Relaxed structures from a DFT study of gaseous Ga(CH2Ph)Cl2; name: (benzyl)dichlorogallium

They can include metastable forms and fragments. An ion may have rearranged or come apart. Learned potentials proposed many of the starting structures.

The neutral form of Ga(CH2Ph)Cl2 (7 C, 2 Cl, 1 Ga and 7 H atoms, singlet), relaxed in ωB97X-D3(BJ):
17
pbc="F F F"
Ga -1.259 2.262 -0.977
C -0.704 -0.613 0.935
C -0.431 -1.968 0.747
C 0.705 -2.365 0.039
C 1.563 -1.395 -0.484
C 1.29 -0.04 -0.296
C 0.157 0.371 0.423
C -0.166 1.839 0.582
H -1.598 -0.309 1.489
H -1.111 -2.719 1.158
H 0.919 -3.427 -0.108
H 2.454 -1.695 -1.043
H 1.966 0.714 -0.711
H -0.738 2.033 1.5
H 0.741 2.459 0.58
Cl -0.415 2.863 -2.84
Cl -3.374 1.991 -0.995

The cation of Ga(CH2Ph)Cl2 (7 C, 2 Cl, 1 Ga and 7 H atoms, charge +1, doublet), relaxed in ωB97X-D3(BJ):
17
pbc="F F F"
Ga -1.559 2.031 0.811
C 0.098 -0.95 0.947
C 0.098 -2.103 0.199
C 0.409 -2.047 -1.181
C 0.721 -0.818 -1.81
C 0.725 0.344 -1.076
C 0.433 0.312 0.336
C 0.421 1.522 1.106
H -0.143 -0.974 2.013
H -0.141 -3.063 0.663
H 0.403 -2.968 -1.772
H 0.958 -0.798 -2.877
H 0.96 1.303 -1.546
H 0.485 1.413 2.197
H 0.956 2.382 0.682
Cl -2.897 1.21 2.187
Cl -1.928 3.2 -0.879

The anion of Ga(CH2Ph)Cl2 (7 C, 2 Cl, 1 Ga and 7 H atoms, charge -1, doublet), relaxed in ωB97X-D3(BJ):
17
pbc="F F F"
Ga -2.264 -1.6 -1.118
C -0.278 0.709 0.894
C 0.717 0.826 1.865
C 2.028 0.416 1.596
C 2.321 -0.122 0.34
C 1.323 -0.237 -0.631
C 0.002 0.182 -0.382
C -1.068 0.029 -1.404
H -1.303 1.012 1.124
H 0.465 1.238 2.847
H 2.808 0.509 2.358
H 3.339 -0.455 0.11
H 1.566 -0.661 -1.61
H -1.788 0.863 -1.374
H -0.661 -0.051 -2.423
Cl -3.681 -1.548 -2.906
Cl -3.526 -1.111 0.715

The neutral form of Ga(CH2Ph)Cl (7 C, 1 Cl, 1 Ga and 7 H atoms, doublet), relaxed in ωB97X-D3(BJ):
16
pbc="F F F"
Ga 0.089 -1.689 -2.57
C 0.477 -0.895 0.938
C -0.325 -0.453 1.991
C -1.058 0.729 1.867
C -0.983 1.463 0.681
C -0.182 1.021 -0.371
C 0.569 -0.161 -0.256
C 1.392 -0.664 -1.402
H 1.051 -1.822 1.044
H -0.376 -1.037 2.915
H -1.688 1.075 2.691
H -1.556 2.388 0.572
H -0.139 1.595 -1.302
H 2.212 -1.322 -1.088
H 1.775 0.145 -2.042
Cl -1.259 -0.373 -3.671

The cation of Ga(CH2Ph)Cl (7 C, 1 Cl, 1 Ga and 7 H atoms, charge +1, singlet), relaxed in ωB97X-D3(BJ):
16
pbc="F F F"
Ga 2.722 0.098 -0.964
C 0.086 0.291 1.233
C -0.958 -0.523 1.675
C -1.864 -1.059 0.757
C -1.73 -0.78 -0.606
C -0.689 0.033 -1.053
C 0.219 0.582 -0.134
C 1.371 1.438 -0.621
H 0.786 0.718 1.959
H -1.067 -0.734 2.742
H -2.682 -1.695 1.106
H -2.442 -1.195 -1.324
H -0.597 0.259 -2.121
H 1.172 1.976 -1.56
H 1.763 2.14 0.129
Cl 3.907 -1.55 -1.217

The anion of Ga(CH2Ph)Cl (7 C, 1 Cl, 1 Ga and 7 H atoms, charge -1, singlet), relaxed in ωB97X-D3(BJ):
16
pbc="F F F"
Ga -0.077 -1.902 -2.482
C 0.511 -0.867 0.956
C -0.271 -0.429 2.026
C -1.045 0.73 1.917
C -1.027 1.432 0.705
C -0.248 0.996 -0.365
C 0.562 -0.161 -0.269
C 1.32 -0.67 -1.422
H 1.11 -1.778 1.062
H -0.276 -1.004 2.96
H -1.659 1.075 2.755
H -1.637 2.335 0.589
H -0.264 1.542 -1.313
H 2.165 -1.31 -1.122
H 1.641 0.117 -2.117
Cl -0.806 -0.106 -3.879
